Relaxed surfaces of Zr4PS5 (F222)

Miller indices refer to the conventional cell with roughly a = 10.4 Å, b = 7.4 Å, c = 22.1 Å. A slab's termination, or an adsorbate's site, needn't be the most stable one. Unless it was free, the lattice is the bulk crystal's, which may come from another functional.

A (013) slab (8 P, 40 S and 32 Zr atoms), relaxed in r2SCAN:
80
Lattice="10.3476 0 0 0 15.5356 0 0 0 22.8627" pbc="T T F"
S 0.145 6.382 7.084
P 5.186 11.67 7.144
S 7.67 14.253 7.187
S 2.556 3.901 7.395
P 0.023 11.568 7.411
S 5.208 1.259 7.497
S 10.257 1.41 7.544
S 7.694 3.756 7.517
S 5.114 6.292 7.524
S 2.562 8.984 7.452
S 7.806 9.103 7.504
S 2.615 14.139 7.546
Zr 2.65 11.598 7.696
Zr 7.735 11.614 7.71
Zr 5.134 14.111 7.739
Zr 10.297 3.923 7.835
Zr 2.603 6.428 7.812
Zr 10.3 9.001 7.772
Zr 7.782 1.133 7.86
Zr 5.083 3.819 7.864
S 7.813 6.471 10.049
P 5.174 9.133 10.018
S 10.326 14.232 10.032
S 2.604 1.351 10.082
S 2.617 11.64 10.144
S 7.713 11.679 10.129
Zr 10.329 11.673 10.119
S 5.236 14.139 10.144
Zr 0.149 1.206 10.249
Zr 5.076 1.175 10.237
S 0.066 3.901 10.228
Zr 7.783 3.994 10.196
S 2.561 6.372 10.2
Zr 5.2 6.557 10.222
Zr 2.665 8.949 10.168
Zr 7.68 8.989 10.191
P 10.342 9.027 10.214
Zr 2.607 14.293 10.166
S 7.787 1.294 10.279
S 5.152 3.852 10.282
P 10.342 6.509 12.649
Zr 5.2 8.98 12.641
S 0.066 11.635 12.635
S 5.152 11.685 12.581
S 7.787 14.242 12.583
Zr 0.149 14.33 12.614
Zr 5.076 14.361 12.625
Zr 2.607 1.243 12.697
S 5.236 1.397 12.719
S 2.617 3.896 12.719
S 7.713 3.857 12.733
Zr 10.329 3.863 12.744
Zr 7.68 6.547 12.671
Zr 2.665 6.587 12.695
S 2.561 9.164 12.663
Zr 7.783 11.542 12.666
S 10.326 1.304 12.831
P 5.174 6.403 12.844
S 7.813 9.065 12.814
S 2.604 14.185 12.781
Zr 10.297 11.613 15.028
Zr 5.083 11.717 14.998
Zr 7.782 14.403 15.002
Zr 5.134 1.425 15.124
Zr 10.3 6.535 15.091
Zr 2.603 9.108 15.051
Zr 2.65 3.938 15.167
Zr 7.735 3.922 15.153
S 2.615 1.397 15.317
S 5.114 9.244 15.339
S 7.694 11.78 15.346
S 10.257 14.126 15.319
S 7.806 6.433 15.359
S 2.562 6.552 15.41
S 5.208 14.277 15.366
P 0.023 3.968 15.452
S 2.556 11.635 15.467
S 7.67 1.283 15.676
P 5.186 3.866 15.718
S 0.145 9.154 15.779

A (100) slab (4 P, 20 S and 16 Zr atoms), relaxed in r2SCAN with the first 20 atoms held:
40
Lattice="7.3234 0 0 -3.6617 10.9855 0 0 0 22.8077" pbc="T T F"
Zr 5.493 0.004 10.108
S -0.021 1.857 10.134
S 3.683 1.857 10.082
Zr 1.831 3.595 10.108
S 0.011 5.493 10.108
S 3.651 5.493 10.108
Zr 1.831 7.391 10.108
S -0.021 9.128 10.082
S 3.683 9.128 10.134
Zr -1.831 10.982 10.108
P 1.77 0 12.695
P 5.554 0 12.695
Zr 3.662 1.767 12.695
S 1.825 3.665 12.716
S 5.498 3.665 12.674
Zr 0 5.487 12.695
Zr 3.662 5.499 12.695
S -1.836 7.32 12.674
S 1.836 7.32 12.716
Zr 0 9.218 12.695
S 5.599 3.793 7.093
S -1.937 7.192 7.093
S 1.774 3.724 7.374
S 1.888 7.262 7.374
P 1.793 0.041 7.481
P 1.869 10.944 7.481
Zr -0.047 1.743 7.672
Zr 3.692 5.398 7.698
Zr -0.03 5.588 7.698
Zr 3.709 9.242 7.672
Zr 1.817 0.05 15.117
Zr 5.54 3.593 15.106
Zr -1.878 7.393 15.106
Zr 1.845 10.936 15.117
S -0.121 5.53 15.3
S 3.783 5.456 15.3
S 3.692 1.811 15.411
S -0.03 9.175 15.411
S -0.091 1.758 15.737
S 3.752 9.227 15.737

A (001) slab (2 P, 10 S and 8 Zr atoms), relaxed in r2SCAN with the first 6 atoms held:
20
Lattice="6.3385 0 0 -2.1077 5.9778 0 0 0 24.2479" pbc="T T F"
Zr 0 0 11.124
S 4.218 1.527 11.214
S 0.013 4.451 11.214
Zr 3.169 0 12.952
S 1.044 1.511 13.022
S 3.187 4.467 13.022
S 4.325 1.433 7.466
S -0.094 4.545 7.466
Zr 0 0 7.807
Zr 3.169 0 9.348
Zr -1.054 2.989 9.333
P 1.118 1.579 9.352
P 3.113 4.399 9.352
S 4.314 1.608 14.744
S -0.083 4.369 14.744
Zr 2.115 2.989 14.844
Zr 0 0 14.859
Zr 3.169 0 16.203
S 1.18 1.42 16.71
S 3.051 4.558 16.71

A (311) slab (8 P, 40 S and 32 Zr atoms), relaxed in r2SCAN with the first 32 atoms held:
80
Lattice="11.5797 0 0 3.4737 11.6351 0 0 0 28.6528" pbc="T T F"
P 4.033 10.838 11.885
Zr 9.848 10.888 11.86
S 4.071 4.517 12.106
Zr 9.906 4.535 12.126
S 7.528 9.838 12.358
Zr 1.74 3.516 12.632
S 7.53 3.526 12.627
S 10.999 8.812 12.867
S 10.969 2.481 13.174
P 2.914 7.831 13.378
Zr 8.679 7.78 13.403
S 2.926 1.465 13.679
Zr 12.219 6.723 13.927
S 6.374 6.755 13.935
Zr 0.575 0.406 14.175
S 6.365 0.396 14.18
Zr 3.992 5.722 14.424
S 9.838 5.71 14.454
Zr 7.463 11.022 14.681
S 13.298 11.017 14.655
Zr 7.533 4.665 14.949
P 1.718 4.615 14.974
S 5.229 9.929 15.195
Zr 11.064 9.947 15.215
S 5.212 3.615 15.447
Zr 2.898 8.928 15.721
S 8.688 8.938 15.716
S 8.683 2.589 15.956
S 12.127 7.893 16.264
P 0.598 1.608 16.467
Zr 6.363 1.557 16.492
S 4.084 6.877 16.768
S 3.88 1.423 6.963
S 7.553 1.075 8.061
Zr 1.883 0.933 8.284
S 11.058 0.11 8.389
Zr 5.223 0.228 8.665
S 6.462 10.525 9.12
S 6.4 4.402 9.314
Zr 12.29 10.811 9.291
S 9.941 9.809 9.507
S 13.374 8.549 9.689
Zr 4.048 9.756 9.733
S 9.884 3.401 9.803
P 1.839 2.421 10.237
Zr 7.596 2.524 10.212
S 5.118 7.516 10.301
Zr 11.112 1.331 10.807
S 5.257 1.363 10.857
S 8.67 6.589 11.167
Zr 2.87 6.729 11.217
Zr 2.864 0.273 11.408
S 8.698 0.358 11.44
Zr 6.303 5.645 11.423
S 12.161 5.604 11.522
S 4.06 0.476 17.113
Zr 9.937 0.456 17.069
S 7.536 5.933 17.133
Zr 13.324 5.924 17.131
Zr 5.14 10.982 17.402
S 10.91 4.862 17.621
S 10.968 11.107 17.587
Zr 5.273 4.828 17.815
Zr 8.689 9.939 17.914
P 14.51 10.063 18.076
S 2.888 3.771 18.254
Zr 8.572 3.812 18.343
Zr 12.006 2.911 18.709
S 6.313 2.596 18.801
S 6.469 9.322 18.931
S 9.852 1.781 19.316
Zr 7.429 6.896 19.367
P 13.2 7.195 19.472
S 9.661 8.22 19.489
Zr 10.961 6.02 19.82
S 5.115 6.11 20.249
Zr 2.689 5.199 20.257
Zr 6.559 4.132 20.644
S 8.765 5.069 20.702
P 12.194 4.068 21.03

A (110) slab (8 P, 40 S and 32 Zr atoms), relaxed in r2SCAN:
80
Lattice="6.3385 0 0 0 21.971 0 0 0 27.0554" pbc="T T F"
S 0.506 12.538 7.475
S 0.121 16.462 7.494
S 3.332 18.308 7.526
S 0.204 20.206 7.533
P 3.252 0.212 7.623
S 3.357 14.63 7.559
Zr 1.227 14.524 8.736
Zr 4.303 16.397 8.887
Zr 1.206 18.297 8.89
Zr 4.399 20.26 8.896
Zr 1.281 21.803 9.219
Zr 4.138 1.733 9.396
Zr 0.994 11.144 9.381
Zr 4.166 5.493 9.584
S 5.298 7.437 10.427
S 2.107 9.163 10.427
S 2.201 16.436 10.432
S 5.445 18.283 10.429
S 5.411 3.576 10.518
S 1.96 5.504 10.547
P 5.186 11.062 10.503
S 5.504 14.755 10.509
S 2.311 20 10.547
S 2.105 12.918 10.642
P 5.421 21.947 10.602
S 2.058 1.818 10.659
Zr 6.125 5.502 11.991
Zr 3.15 7.416 11.994
Zr 6.286 9.191 12.036
Zr 3.207 3.691 12.053
Zr 3.161 10.979 12.107
Zr 6.309 12.772 12.175
Zr 0.11 16.538 12.166
Zr 3.267 21.896 12.168
S 4.308 16.542 13.449
P 1.071 21.941 13.433
S 4.325 1.894 13.524
S 1.001 3.68 13.518
S 0.973 7.352 13.507
S 4.144 12.879 13.531
S 1.13 14.665 13.537
S 1.157 18.338 13.548
S 4.31 20.057 13.49
S 4.161 5.556 13.606
S 4.159 9.072 13.565
P 1.06 10.955 13.622
Zr 2.16 1.787 14.881
Zr 2.021 5.552 14.89
Zr 5.202 10.911 14.887
Zr 5.308 21.965 14.948
Zr 5.262 14.677 15.002
Zr 2.183 20.177 15.019
Zr 2.344 16.488 15.064
Zr 5.319 18.401 15.061
S 0.026 1.932 16.413
S 0.072 12.804 16.396
S 2.965 3.77 16.546
S 6.158 9.015 16.508
P 3.048 10.962 16.454
S 3.059 14.561 16.537
S 0.17 16.489 16.508
P 3.283 0.076 16.552
S 6.268 5.45 16.624
S 3.025 7.297 16.627
S 3.171 18.422 16.628
S 0.024 20.149 16.629
Zr 4.303 16.478 17.471
Zr 1.136 0.159 17.674
Zr 4.331 12.719 17.66
Zr 0.85 10.817 17.837
Zr 4.166 5.411 18.169
Zr 0.925 7.312 18.166
Zr 4.07 9.275 18.16
Zr 0.903 3.539 18.319
P 5.217 11.198 19.433
S 5.112 3.645 19.496
S 5.137 7.322 19.529
S 1.927 9.221 19.522
S 1.624 1.552 19.58
S 2.01 5.476 19.562

A (111) slab (4 P, 20 S and 16 Zr atoms), relaxed in r2SCAN with the first 15 atoms held:
40
Lattice="6.3385 0 0 -2.1154 11.3848 0 0 0 26.0991" pbc="T T F"
Zr -0.008 11.249 10.877
Zr 5.277 1.573 11.342
S 4.213 7.264 11.333
Zr 2.108 3.274 11.805
S 1.036 9.021 11.837
S 4.21 10.761 12.326
P 3.201 1.164 12.831
Zr 2.108 6.875 12.784
S -0.037 2.97 13.268
S 3.186 4.716 13.738
Zr 1.054 0.781 14.224
S 0.002 6.475 14.233
S 3.179 8.245 14.688
S 0.005 9.994 15.148
Zr 1.054 4.253 15.169
S 2.527 4.304 7.35
S -1.006 6.347 7.995
S 2.1 8.073 8.504
Zr 3.11 2.406 8.734
S -1.076 9.835 8.965
Zr 3.22 5.879 9.097
S 4.221 0.212 9.287
P 0.972 2 9.813
Zr -0.083 7.683 9.764
S 4.228 3.812 10.418
Zr 3.159 9.536 10.384
S 1.146 5.565 10.818
P 5.217 0.417 15.631
Zr 4.387 6.138 15.778
S 2.24 2.179 16.13
Zr 0.994 7.792 16.228
Zr 4.174 9.628 16.677
S 5.282 3.886 16.79
Zr 0.952 11.247 17.025
S 2.245 5.663 17.15
Zr 0.147 1.688 17.313
S -1.163 7.633 17.782
Zr 0.052 5.619 18.144
S 2.048 9.261 18.098
P -1.043 11.193 18.61

A (211) slab (10 P, 50 S and 40 Zr atoms), relaxed in r2SCAN with the first 46 atoms held:
100
Lattice="11.5797 0 0 4.6316 17.3249 0 0 0 27.4898" pbc="T T F"
S 9.825 5.107 11.625
S 5.212 9.413 11.65
S 2.9 0.784 11.677
Zr 8.745 0.752 11.675
Zr 3.989 5.117 11.65
S 12.127 13.768 11.691
S 8.683 8.495 12.334
Zr 5.15 17.181 12.342
S 1.755 4.133 12.35
Zr 7.59 4.154 12.367
S 4.084 12.858 12.368
S 10.996 17.174 12.374
Zr 11.004 3.241 13.047
S 5.214 3.25 13.04
Zr 6.363 7.575 13.045
P 12.178 7.62 13.011
Zr 13.313 11.906 13.045
Zr 8.69 16.234 13.047
S 7.523 11.897 13.052
P 14.455 16.189 13.081
Zr 9.903 6.628 13.75
Zr 5.147 10.993 13.725
S 10.983 10.983 13.7
S 6.37 15.289 13.724
S 8.653 2.319 13.765
S 4.058 6.661 13.752
S 0.611 1.41 14.443
Zr 1.676 5.732 14.417
S 7.522 5.725 14.449
S 2.913 10.009 14.425
Zr 8.748 10.03 14.442
S 9.841 14.371 14.408
S 4.05 0.448 15.127
Zr 9.839 0.457 15.12
Zr 5.217 4.786 15.122
S 6.372 9.126 15.115
Zr 12.162 9.117 15.121
Zr 7.521 13.451 15.12
P 13.336 13.496 15.086
P 10.981 4.741 15.155
S 2.896 3.841 15.799
S 9.811 8.196 15.84
S 5.216 12.537 15.827
Zr 11.061 12.505 15.824
Zr 6.305 16.869 15.8
S 12.14 16.859 15.775
S 7.529 14.77 7.617
S 1.403 0.703 7.861
S 10.897 13.926 8.314
S 5.169 0.131 8.926
P 14.405 13.076 8.891
Zr 8.622 13.211 9.114
Zr 11.022 0.076 9.169
Zr 7.422 16.596 9.243
S 6.448 11.736 9.316
S 13.295 16.603 9.434
S 4.088 3.564 9.677
Zr 12.206 12.205 9.765
S 9.744 11.045 9.921
S 2.679 6.686 10.182
Zr 11.111 15.638 10.241
S 7.521 2.627 10.325
S 5.264 15.565 10.315
Zr 4.004 11.425 10.384
Zr 5.186 1.821 10.832
P 11.046 1.786 10.902
Zr 14.439 14.729 10.92
P 13.383 10.343 10.981
S 8.638 14.755 10.977
S 6.343 6.008 11.065
Zr 7.553 10.426 11.136
Zr 12.219 5.993 11.238
Zr 14.407 11.613 16.25
S 6.337 2.835 16.425
S 15.639 15.801 16.443
S 13.368 7.309 16.575
S 8.844 11.645 16.6
Zr 9.829 15.991 16.625
Zr 6.63 10.806 16.756
P 9.843 2.149 17.041
Zr 11.021 6.316 17.002
P 12.353 10.713 17.242
S 7.496 14.91 17.222
Zr 13.226 15.169 17.162
Zr 4.024 1.796 17.294
S 5.079 6.283 17.267
Zr 2.765 5.282 17.734
S 8.594 5.704 17.949
S 11.06 14.126 17.892
S 1.656 1.127 18.031
Zr 7.572 1.074 17.963
Zr 10.885 0.188 18.207
Zr 6.371 4.363 18.336
S 5.404 0.173 18.822
Zr 9.771 3.79 18.839
S 12.062 4.88 18.92
Zr 7.79 16.664 18.861
S 4.115 3.642 19.229
P 13.536 16.534 19.313
S 7.734 2.914 19.964
